Relaxed structures: amorphous Zr53Mg47 oxynitride with 38% N

A learned potential made each cell by melting and quenching, and DFT then relaxed it at 0 K.

A cell of the glass, with its volume free (Mg21N22O36Zr24), relaxed in r2SCAN+rVV10:
103
Lattice="10.9456 0 0 0 10.9456 0 0 0 10.9456" pbc="T T T"
O 5.941 6.982 0.201
Mg 9.036 0.576 0.402
O 2.204 2.241 0.415
N 2.865 10.134 0.518
O 7.614 4.565 0.568
Zr 4.763 10.919 0.655
O 10.868 4.225 0.819
O 4.676 4.501 0.842
O 2.38 6.259 0.762
Zr 7.523 8.432 0.798
Zr 6.73 2.612 0.984
Mg 9.384 5.506 1.148
O 0.038 0.35 1.518
Mg 3.755 2.837 1.502
N 8.347 1.88 1.891
Mg 0.885 2.853 1.923
O 0.91 8.538 1.875
N 5.208 1.491 2.044
Zr 6.074 5.681 2.007
O 8.368 9.894 2.133
Mg 2.973 5.377 2.448
Mg 2.823 9.485 2.476
O 4.881 9.759 2.621
N 7.243 7.39 2.744
Zr 10.303 9.808 2.719
O 2.518 3.541 2.764
N 6.719 3.98 3.002
Zr 8.777 3.393 3.226
N 9.702 5.374 3.17
Mg 8.013 0.529 3.392
Mg 0.924 7.257 3.391
N 4.704 5.907 3.497
O 2.547 0.056 3.675
O 10.874 2.835 3.661
Zr 4.464 0.753 3.957
O 2.541 8.287 3.972
Zr 6.247 8.826 4.012
O 1.833 5.709 4.171
Zr 8.565 6.705 4.191
O 10.321 8.113 4.159
Mg 0.199 4.676 4.443
N 9.759 10.799 4.38
O 4.482 2.631 4.608
O 6.45 10.942 4.563
Mg 2.791 3.669 4.707
Zr 5.739 4.318 4.799
N 8.54 2.393 4.979
Zr 3.558 6.878 5.133
Zr 10.598 1.564 5.295
N 5.234 8.089 5.541
N 7.93 8.404 5.463
Zr 2.34 9.854 5.485
N 7.404 5.513 5.575
Mg 7.069 1.323 5.888
O 3.918 4.982 5.906
N 3.878 0.048 6.016
O 1.612 2.718 5.956
Zr 9.787 9.231 5.957
O 10.351 4.778 6.234
N 0.656 10.712 6.333
O 6.441 3.078 6.495
O 2.659 8.089 6.586
Zr 8.419 3.88 6.661
Mg 5.413 9.982 6.771
Zr 6.862 7.246 6.891
Mg 2.914 1.551 7.006
O 10.783 7.885 7.156
N 9.955 2.049 7.302
Mg 0.545 3.444 7.402
O 6.564 0.566 7.609
Mg 4.201 4.61 7.739
Mg 10.353 6.048 7.742
O 9.197 9.974 7.879
O 4.255 2.668 7.966
Mg 1.558 8.12 8.129
O 6.307 8.892 8.101
Zr 10.849 0.345 8.196
N 8.456 6.788 8.223
Zr 6.179 2.278 8.588
O 1.827 1.299 8.749
N 7.703 3.809 8.662
N 5.518 5.986 8.673
O 10.655 4.338 8.895
Mg 7.438 10.374 8.996
N 2.789 4.614 9.305
Mg 9.362 2.789 9.36
Zr 9.718 8.26 9.353
Mg 5.268 8.223 9.547
Mg 3.155 2.556 9.61
Zr 7.398 5.667 9.632
N 0.508 6.952 9.641
N 0.681 9.636 9.616
O 3.362 7.793 9.68
O 10.376 1.28 10.073
O 7.535 1.513 10.173
O 4.931 1.747 10.344
Zr 0.99 5.066 10.29
Zr 4.049 5.85 10.29
O 8.663 9.719 10.448
O 6.048 9.677 10.693
Zr 1.292 0.477 10.818
N 8.779 7.094 10.943
Zr 1.744 8.269 10.897

A cell of the glass, with its volume free (Mg21N22O36Zr24), relaxed in r2SCAN+rVV10:
103
Lattice="10.8557 0 0 0 10.8557 0 0 0 10.8557" pbc="T T T"
Mg 1.367 9.659 0.114
Zr 3.48 2.237 0.211
N 6.071 8.827 0.195
O 7.808 0.021 0.32
Zr 9.579 1.046 0.404
Zr 4.363 10.217 0.663
O 10.622 5.431 0.793
Zr 4.9 7.232 0.937
Mg 10.702 7.466 1.056
Mg 6.656 1.485 1.193
O 8.091 2.795 1.287
O 2.235 3.676 1.284
Zr 7.921 9.04 1.376
N 0.091 2.101 1.621
Zr 6.923 4.669 1.601
O 1.075 8.905 1.849
O 5.253 3.621 2.023
O 3.317 1.257 2.119
Mg 1.442 5.266 2.097
O 3.227 6.286 2.088
O 9.29 10.51 2.244
O 4.113 8.93 2.361
N 5.971 6.348 2.488
O 9.372 7.76 2.581
Zr 9.56 3.16 2.798
O 6.266 0.679 2.904
O 8.52 4.97 2.946
Zr 1.755 2.317 3.002
O 0.796 6.678 3.211
O 7.046 9.117 3.223
Mg 10.544 9.31 3.228
Zr 2.372 8.029 3.294
Zr 4.438 5.273 3.466
Mg 4.883 1.992 3.569
N 0.414 4.045 3.748
Mg 5.185 9.926 3.72
Zr 9.736 6.255 3.947
Zr 8.052 0.162 3.972
Mg 6.676 7.434 4.234
N 9.038 1.94 4.256
N 3.285 3.557 4.275
O 1.181 1.284 4.74
O 6.091 3.114 4.705
N 1.355 9.111 4.681
N 3.105 6.563 4.833
O 4.326 0.463 4.881
O 9.459 9.812 4.998
Zr 1.787 4.807 5.143
O 5.653 5.733 5.286
N 8.361 6.905 5.305
O 5.377 8.64 5.364
Mg 7.673 2.567 5.64
Mg 10.511 2.582 5.65
O 7.2 0.483 5.829
Mg 2.902 1.364 5.856
Zr 0.405 10.437 5.866
O 0.281 6.172 5.955
Zr 5.008 3.834 6.209
Mg 1.365 7.792 6.273
Mg 5.466 10.477 6.269
Zr 4.411 7.126 6.456
Mg 9.024 8.386 6.531
N 9.028 3.913 6.641
N 1.195 3.536 6.731
Zr 7.683 5.618 6.807
O 10.059 1.052 7.007
O 3.97 2.368 7.175
O 10.812 8.91 7.234
O 1.894 0.261 7.334
Mg 8.303 0.202 7.423
N 3.842 5.259 7.468
Zr 10.554 5.035 7.57
N 6.451 3.897 7.663
N 2.876 8.02 7.667
O 6.133 6.793 7.914
Zr 2.609 3.756 8.225
O 8.169 9.269 8.23
N 4.976 10.491 8.215
N 8.99 6.286 8.287
Mg 8.248 2.996 8.496
O 7.318 1.324 8.64
Mg 5.373 1.821 8.642
Zr 3.184 9.944 8.556
Zr 0.426 1.265 8.689
N 1.206 5.148 9.14
Zr 5.482 5.127 9.124
Mg 7.35 7.717 9.238
Mg 10.049 8.826 9.152
Zr 2.381 6.93 9.359
Mg 6.644 10.532 9.589
N 1.879 2.434 9.683
N 9.938 2.656 9.684
O 4.42 3.431 9.656
N 10.681 10.709 9.999
O 0.764 7.92 10.107
Mg 9.044 5.943 10.347
O 4.058 6.145 10.278
O 3.317 8.647 10.45
O 2.76 0.158 10.459
N 6.945 5.566 10.615
Zr 0.568 3.688 10.706
N 5.213 1.046 10.782
O 8.937 7.918 10.755

A cell of the glass, with its volume free (Mg21N22O36Zr24), relaxed in r2SCAN+rVV10:
103
Lattice="10.9595 0 0 0 10.9595 0 0 0 10.9595" pbc="T T T"
O 4.811 4.111 0.496
O 7.916 8.457 0.572
O 6.941 2.065 0.733
Mg 0.349 2.972 0.676
N 4.797 7.852 0.696
Mg 8.804 1.508 0.764
N 7.356 5.587 0.993
Zr 0.785 10.26 0.968
O 2.959 10.37 1.451
O 2.043 3.582 1.641
O 1.616 6.462 1.81
N 0.661 1.167 1.871
O 4.485 1.826 1.927
O 9.669 3.188 1.889
Zr 6.568 7.467 1.921
Mg 8.84 9.702 1.897
O 10.703 9.058 2.173
Mg 3.494 7.398 2.361
O 8.66 0.632 2.579
Zr 5 3.818 2.569
Zr 8.283 4.664 2.601
Mg 6.758 1.394 2.708
Zr 2.54 1.742 2.736
Mg 2.255 4.981 2.988
O 4.218 5.686 3.069
Zr 0.285 7.384 3.129
Mg 4.255 10.085 3.08
O 7.753 8.705 3.191
Zr 10.237 1.755 3.321
N 6.787 3.386 3.343
N 9.674 6.014 3.469
O 5.088 8.27 3.464
O 7.051 6.242 3.651
O 2.204 8.098 3.736
O 5.775 0.175 3.868
O 3.077 0.298 4.048
N 3.687 3.165 4.101
O 1.077 2.392 4.346
Mg 6.669 9.633 4.645
N 9.358 3.211 4.826
Zr 8.507 7.481 4.821
N 1.471 5.338 4.895
Zr 5.294 6.425 4.928
Mg 4.618 1.309 5.107
N 10.723 7.87 5.118
O 10.811 0.39 5.263
Mg 7.2 3.432 5.329
Zr 10.341 5.077 5.335
Mg 1.887 0.042 5.501
Zr 2.363 3.504 5.565
Zr 1.896 7.448 5.627
O 8.421 9.474 5.659
Mg 10.277 9.646 6.012
O 6.1 4.924 6.13
N 6.457 7.744 6.107
N 3.801 6.918 6.202
Zr 10.29 2.11 6.328
O 6.004 2.183 6.268
O 2.946 1.419 6.461
N 8.936 6.122 6.488
N 2.457 9.34 6.602
Zr 4.434 8.702 7.035
O 5.808 10.346 6.972
N 0.076 3.955 7.132
Mg 7.522 9.24 7.347
N 3.014 3.809 7.608
Mg 5.087 3.918 7.589
Zr 7.14 6.311 7.617
N 8.784 1.994 7.719
O 1.1 7.01 7.705
Zr 6.714 1.199 7.869
Mg 10.019 7.274 7.934
O 0.494 1.41 8.101
N 10.514 9.485 8.147
Zr 1.66 5.085 8.317
Zr 2.459 1.655 8.418
Zr 1.548 9.053 8.47
N 7.885 7.827 8.827
O 7.881 10.621 8.819
Zr 9.827 3.604 8.885
O 3.861 8.294 8.909
Zr 9.81 0.376 9.019
N 5.681 5.484 8.952
N 5.869 2.551 9.107
O 2.49 10.732 9.238
O 8.346 4.857 9.294
O 0.677 4.074 9.881
O 2.624 5.792 10.011
Mg 4.39 6.64 9.959
Mg 9.511 8.754 10.048
O 10.322 6.962 10.052
Mg 6.863 9.303 10.064
O 3.141 2.22 10.235
O 9.886 2.191 10.298
Zr 6.503 4.284 10.294
N 5.371 10.655 10.329
Mg 8.435 6.53 10.472
O 1.614 8.706 10.62
Zr 3.806 9.458 10.755
Zr 5.089 1.602 10.856
Mg 2.922 4.046 10.915
Mg 1.128 6.778 10.908
N 9.922 10.55 10.945

A cell of the glass, with its volume free (Mg21N22O36Zr24), relaxed in r2SCAN+rVV10:
103
Lattice="10.8689 0 0 0 10.8689 0 0 0 10.8689" pbc="T T T"
O 6.279 2.817 0.058
Zr 7.376 7.022 0.332
O 4.435 0.346 0.359
O 0.427 7.46 0.404
N 5.203 7.98 0.476
Zr 2.057 3.937 0.563
N 0.05 4.38 0.927
O 9.47 1.807 0.956
O 7.272 0.252 1.074
O 2.423 9.9 1.207
O 1.525 1.967 1.27
Mg 5.203 3.711 1.36
Zr 4.084 6.421 1.409
Zr 5.695 9.773 1.429
O 10.366 9.896 1.354
Mg 10.371 6.152 1.66
N 8.464 6.437 1.857
Zr 3.051 0.781 2.142
Zr 1.112 8.698 2.052
N 3.053 4.547 2.169
O 5.705 5.395 2.345
O 4.479 2.322 2.509
Zr 10.346 2.869 2.465
Zr 8.622 10.506 2.489
N 7.137 9.047 2.696
N 3.17 7.514 2.821
Mg 7.624 5.005 2.948
O 0.43 6.942 3.176
N 4.623 10.439 3.25
O 10.182 1.017 3.517
Mg 8.194 7.558 3.49
N 8.939 3.641 3.637
Mg 2.144 5.96 3.742
Mg 5.634 1.404 3.78
N 1.298 9.498 3.877
O 7.432 0.64 3.958
Zr 3.263 3.373 4.001
N 2.289 1.477 4.074
Mg 5.438 6.377 4.147
O 9.323 8.947 4.288
Zr 3.438 9.062 4.268
Mg 6.322 9.749 4.468
O 1.458 4.266 4.556
O 7.324 6.166 4.634
Mg 8.672 1.932 4.793
Zr 0.691 0.335 4.921
O 4.039 5.206 4.927
Zr 0.165 7.87 5.015
N 4.82 2.397 5.437
N 5.052 8.149 5.446
Mg 8.694 4.869 5.63
O 1.868 6.812 5.704
Mg 3.249 1.113 5.968
O 10.149 6.306 5.969
Mg 9.034 9.835 6.022
O 9.663 0.786 6.088
N 2.874 9.928 6.125
Mg 3.719 6.713 6.303
O 0.113 9.478 6.282
O 6.346 10.585 6.351
O 7.8 2.56 6.525
O 10.241 3.634 6.497
Mg 4.578 4.161 6.535
Zr 0.911 4.863 6.521
Mg 6.683 7.199 6.727
O 1.368 1.131 6.848
Zr 6.081 1.695 6.994
O 8.358 8.497 7.233
Zr 4.649 9.627 7.172
O 7.823 5.652 7.288
O 2.636 3.884 7.356
N 4.897 5.867 7.737
Zr 9.667 2.065 7.753
Zr 1.448 9.788 7.839
O 4.153 0.808 7.893
Mg 9.454 6.888 7.907
O 5.456 3.264 8.236
N 5.904 8.57 8.413
N 0.37 5.644 8.54
Zr 2.062 1.97 8.595
N 2.982 8.459 8.71
Zr 6.977 4.68 8.804
O 0.081 8.468 8.773
Zr 7.621 9.685 8.774
O 6.614 0.733 9.036
Mg 3.836 4.496 8.968
N 8.482 3.225 9.142
O 9.248 0.457 9.176
N 0.313 2.723 9.226
Zr 4.698 7.237 9.308
N 1.595 0.162 9.472
Zr 1.443 7.021 9.551
Mg 4.966 1.688 9.829
O 8.561 5.913 9.779
Zr 10.098 4.426 9.85
O 3.334 2.91 10.046
O 5.922 5.61 10.311
Mg 3.158 10.026 10.292
N 2.994 5.838 10.447
N 8.126 8.751 10.407
Zr 7.862 1.681 10.491
Mg 10.089 8.945 10.505
Mg 0.186 1.041 10.754

A cell of the glass, with its volume free (Mg22N22O35Zr23), relaxed in r2SCAN+rVV10:
102
Lattice="10.8829 0 0 0 10.8829 0 0 0 10.8829" pbc="T T T"
Mg 4.153 1.397 0.124
N 4.516 7.37 0.292
N 1.664 9.289 0.377
O 8.353 9.906 0.446
N 7.436 3.747 0.738
N 4.593 3.453 0.928
O 7.405 7.253 0.892
O 2.258 1.626 0.959
Mg 9.135 8.12 1.22
Zr 0.421 5.32 1.312
O 10.622 0.431 1.42
Mg 3.781 5.543 1.36
Mg 8.082 5.551 1.399
O 3.892 10.56 1.386
Mg 0.345 2.288 1.713
O 10.868 7.162 1.841
N 6.784 0.888 1.895
Zr 1.693 10.616 1.855
Mg 5.751 7.491 2.052
Zr 6.239 2.893 2.246
Zr 8.739 10.847 2.277
Mg 3.157 2.836 2.355
N 10.349 3.908 2.649
O 2.327 4.781 2.781
Zr 5.195 10.829 2.898
O 9.161 8.985 3.012
N 4.943 5.957 3.115
O 8.094 6.245 3.395
N 6.026 9.04 3.478
N 1.591 1.869 3.584
N 4.732 1.969 3.649
O 0.989 9.769 3.581
Mg 10.879 7.907 3.683
O 9.193 0.978 3.889
O 7.11 3.735 3.906
Zr 9.035 4.598 4.16
Mg 7.796 8.237 4.241
Zr 0.922 3.748 4.274
Mg 0.147 0.655 4.53
Mg 6.463 5.646 4.469
Zr 3.605 5.671 4.505
O 3.797 10.357 4.528
O 10.775 5.841 4.591
Zr 3.188 1.403 5.101
Mg 2.086 9.377 5.145
Mg 5.86 2.849 5.337
Zr 5.011 8.695 5.303
N 3.264 7.571 5.361
O 2.618 3.766 5.475
Mg 8.264 0.586 5.558
N 10.435 3.175 5.72
O 8.251 9.529 5.673
O 6.482 7.312 5.784
O 0.498 8.203 5.848
N 5.085 4.833 5.915
N 8.238 5.099 6.116
N 1.782 0.339 6.334
O 7.333 2.051 6.365
Mg 10.146 6.343 6.373
O 10.003 0.549 6.453
N 4.398 1.974 6.755
Zr 9.986 9.363 6.855
O 5.55 9.84 6.946
Zr 8.651 3.381 7.09
Mg 2.085 7.304 7.073
Zr 0.53 1.844 7.211
Zr 3.725 3.906 7.25
O 9.042 7.639 7.3
Mg 7.257 8.754 7.346
Zr 6.523 5.706 7.397
O 2.459 5.518 7.83
Zr 5.003 0.584 8.179
O 10.837 6.213 8.279
Mg 1.901 10.286 8.318
O 2.043 2.983 8.408
O 8.517 10.077 8.392
O 10.248 3.301 8.453
O 0.255 9.238 8.537
O 4.894 4.925 8.738
N 6.925 7.186 8.702
N 7.738 4.361 8.804
N 2.725 8.265 8.859
O 0.437 0.786 9.003
Zr 0.976 4.675 9.126
Zr 8.885 6.624 9.218
O 3.291 0.42 9.356
Mg 3.625 6.397 9.43
N 5.777 1.794 9.632
Zr 9.757 10.426 9.844
Mg 1.629 1.864 10.026
O 5.632 9.918 9.96
Zr 5.938 3.727 10.134
Zr 0.983 7.815 10.072
O 9.789 8.174 10.239
O 8.812 1.384 10.259
Zr 9.09 3.417 10.308
Mg 6.403 8.114 10.359
Zr 3.753 9.144 10.528
Mg 7.021 0.431 10.648
N 1.876 5.826 10.648
O 0.421 3.3 10.849
N 9.716 5.43 10.805

A cell of the glass, with its volume free (Mg21N22O36Zr24), relaxed in r2SCAN+rVV10:
103
Lattice="10.9252 0 0 0 10.9252 0 0 0 10.9252" pbc="T T T"
O 7.006 6.471 0.064
Mg 8.663 7.795 0.081
Zr 0.589 9.032 0.52
Mg 9.124 0.318 0.577
Zr 0.963 1.631 0.611
Mg 5.806 1.929 0.575
O 9.677 4.847 0.859
N 3.905 5.811 0.99
Mg 3.589 9.868 0.995
N 7.127 3.5 1.136
N 1.381 3.902 1.081
Zr 5.377 7.265 1.22
O 4.277 3.007 1.265
O 9.992 2.185 1.406
N 5.089 0.185 1.494
N 2.058 0.455 1.821
Zr 7.929 5.354 1.777
O 1.259 7.622 1.944
O 8.218 0.357 2.246
Mg 3.738 1.483 2.294
O 3.742 8.207 2.315
O 10.476 9.496 2.295
N 8.809 7.215 2.369
Zr 10.842 4.05 2.544
Mg 8.207 2.319 2.73
Zr 2.641 6.323 2.664
Zr 5.302 4.122 2.795
N 6.195 5.987 2.814
O 6.116 8.774 2.818
Zr 6.405 10.842 2.9
O 6.132 2.108 3.247
Zr 10.606 7.682 3.243
O 8.834 4.121 3.346
O 0.692 5.729 3.468
Mg 9.62 10.646 3.638
O 3.501 4.681 3.705
Mg 1.962 0.511 3.894
O 0.63 2.887 4.045
Zr 7.493 7.624 3.967
Zr 4.383 8.755 4.229
O 3.455 1.902 4.261
O 8.726 1.383 4.556
O 3.148 7.091 4.611
N 8.587 9.19 4.897
N 0.322 0.16 4.981
Mg 2.346 3.48 4.965
N 5.862 4.123 5.048
N 5.738 10.77 5.026
Mg 8.061 4.442 5.13
O 2.985 9.927 5.123
Zr 5.375 2.032 5.216
O 8.495 6.372 5.218
O 0.407 8.062 5.188
N 5.707 7.594 5.321
Zr 10.424 1.971 5.557
Zr 4.651 5.719 5.596
Mg 1.643 6.684 6.018
Zr 7.736 10.847 6.048
Zr 1.107 9.794 6.254
O 2.751 4.983 6.382
O 9.356 3.67 6.488
Zr 9.491 7.766 6.536
O 1.184 2.724 6.706
Mg 4.123 10.692 6.717
O 6.864 1.847 6.763
O 4.223 1.877 6.985
O 9.454 0.853 7.155
N 10.768 6.192 7.178
Zr 6.251 7.93 7.26
O 2.307 10.871 7.608
N 5.164 6.268 7.668
N 10.621 9.167 7.679
Mg 8.536 2.438 7.847
Zr 0.518 4.393 7.804
O 2.399 7.526 7.803
N 7.516 9.814 7.779
Mg 2.499 1.904 7.863
O 8.033 7.007 7.857
Mg 8.793 5.189 7.975
O 4.9 9.372 7.992
Mg 3.312 5.651 8.191
Zr 5.679 2.628 8.402
Mg 0.61 7.54 8.639
N 7.354 3.876 8.865
Zr 9.391 10.415 8.861
Mg 3.591 8.444 9.082
N 10.122 4.096 9.231
O 4.435 4.104 9.261
O 1.84 5.085 9.353
Mg 6.141 5.431 9.371
Mg 1.757 10.841 9.431
Zr 6.306 10.105 9.643
N 5.754 1.137 9.651
O 8.753 1.455 9.734
O 2.177 1.899 9.831
O 2.408 9.286 10.404
Zr 8.666 3.305 10.513
N 10.657 7.515 10.46
N 8.137 9.709 10.474
N 0.016 10.886 10.473
Mg 0.191 5.404 10.605
O 5.04 8.635 10.601
Zr 3.108 4.144 10.918
